Relaxed surfaces of ScZr3BN3 (Pm-3m)

Miller indices refer to the conventional cell with roughly a = 4.6 Å. A slab's termination, or an adsorbate's site, needn't be the most stable one. Unless it was free, the lattice is the bulk crystal's, which may come from another functional.

A (100) slab (2 B, 6 N, 2 Sc and 6 Zr atoms), relaxed in RPBE with the first 8 atoms held:
16
Lattice="4.6739 0 0 0 4.6739 0 0 0 22.0108" pbc="T T F"
N 2.337 0 6.254
N 0 2.337 6.254
Zr 2.337 2.337 6.307
Sc 0 0 6.366
N 0 0 8.587
Zr 2.337 0 8.587
Zr 0 2.337 8.587
B 2.337 2.337 8.587
Sc 0 0 10.91
Zr 2.337 2.337 10.926
N 2.337 0 10.952
N 0 2.337 10.952
Zr 2.337 0 13.147
Zr 0 2.337 13.147
N 0 0 13.16
B 2.337 2.337 13.384

A (100) slab with H added as an adsorbate (4 B, 1 H, 12 N, 4 Sc and 12 Zr atoms), relaxed in RPBE with the first 16 atoms held:
33
Lattice="4.6739 4.6739 0 -4.6739 4.6739 0 0 0 22.0108" pbc="T T F"
Zr -2.337 2.337 6.307
N 0 2.337 6.254
Zr 2.337 2.337 6.307
N -2.337 4.674 6.254
N 2.337 4.674 6.254
N 0 7.011 6.254
Sc 0 0 6.366
Sc 0 4.674 6.366
N 0 0 8.587
B -2.337 2.337 8.587
Zr 0 2.337 8.587
B 2.337 2.337 8.587
Zr -2.337 4.674 8.587
N 0 4.674 8.587
Zr 2.337 4.674 8.587
Zr 0 7.011 8.587
Sc 0.001 0.001 10.898
Zr 2.332 2.332 10.93
Sc 0 4.674 10.897
N 2.341 4.672 10.947
N -0.002 7.014 10.947
Zr 2.334 7.008 10.914
N 0.002 2.342 10.953
N -2.332 4.676 10.953
Zr -0.008 2.344 13.134
Zr -2.33 4.666 13.134
N 0.009 4.682 13.135
Zr 2.343 4.696 13.127
N 4.664 4.664 13.125
Zr 0.022 7.017 13.127
B -2.322 2.352 13.387
B 2.348 2.348 13.489
H 1.728 1.728 14.415

A (100) slab with H added as an adsorbate (4 B, 1 H, 12 N, 4 Sc and 12 Zr atoms), relaxed in RPBE with the first 16 atoms held:
33
Lattice="4.6739 4.6739 0 -4.6739 4.6739 0 0 0 22.0108" pbc="T T F"
Zr -2.337 2.337 6.307
N 0 2.337 6.254
Zr 2.337 2.337 6.307
N -2.337 4.674 6.254
N 2.337 4.674 6.254
N 0 7.011 6.254
Sc 0 0 6.366
Sc 0 4.674 6.366
N 0 0 8.587
B -2.337 2.337 8.587
Zr 0 2.337 8.587
B 2.337 2.337 8.587
Zr -2.337 4.674 8.587
N 0 4.674 8.587
Zr 2.337 4.674 8.587
Zr 0 7.011 8.587
Sc 0 0.001 10.896
N 0.003 2.337 10.948
Zr 2.332 2.337 10.934
Sc 0 4.673 10.896
N -0.002 7.011 10.946
Zr 2.33 7.011 10.912
N -2.331 4.675 10.952
N 2.342 4.673 10.952
Zr -0.006 2.337 13.126
Zr -2.329 4.649 13.127
N 0.006 4.681 13.139
Zr 2.344 4.699 13.127
Zr 0.02 7.011 13.124
N 0.006 9.341 13.139
B -2.323 2.337 13.388
B -2.328 7.011 13.458
H 1.672 2.337 14.527

A (100) slab with H added as an adsorbate (4 B, 1 H, 12 N, 4 Sc and 12 Zr atoms), relaxed in RPBE with the first 16 atoms held:
33
Lattice="4.6739 4.6739 0 -4.6739 4.6739 0 0 0 22.0108" pbc="T T F"
Zr -2.337 2.337 6.307
N 0 2.337 6.254
Zr 2.337 2.337 6.307
N -2.337 4.674 6.254
N 2.337 4.674 6.254
N 0 7.011 6.254
Sc 0 0 6.366
Sc 0 4.674 6.366
N 0 0 8.587
B -2.337 2.337 8.587
Zr 0 2.337 8.587
B 2.337 2.337 8.587
Zr -2.337 4.674 8.587
N 0 4.674 8.587
Zr 2.337 4.674 8.587
Zr 0 7.011 8.587
Sc 0 0 10.892
Zr -2.337 2.337 10.912
Zr 2.337 2.337 10.939
Sc 0 4.674 10.892
N 0 2.337 10.954
N -2.337 4.674 10.954
N 2.337 4.674 10.954
N 0 7.011 10.954
Zr -0.022 2.337 13.123
Zr -2.337 4.652 13.123
Zr 2.337 4.696 13.123
Zr 0.022 7.011 13.123
N 0 0 13.155
N 0 4.674 13.155
B -2.337 2.337 13.385
B 2.337 2.337 13.385
H 2.337 2.337 14.633
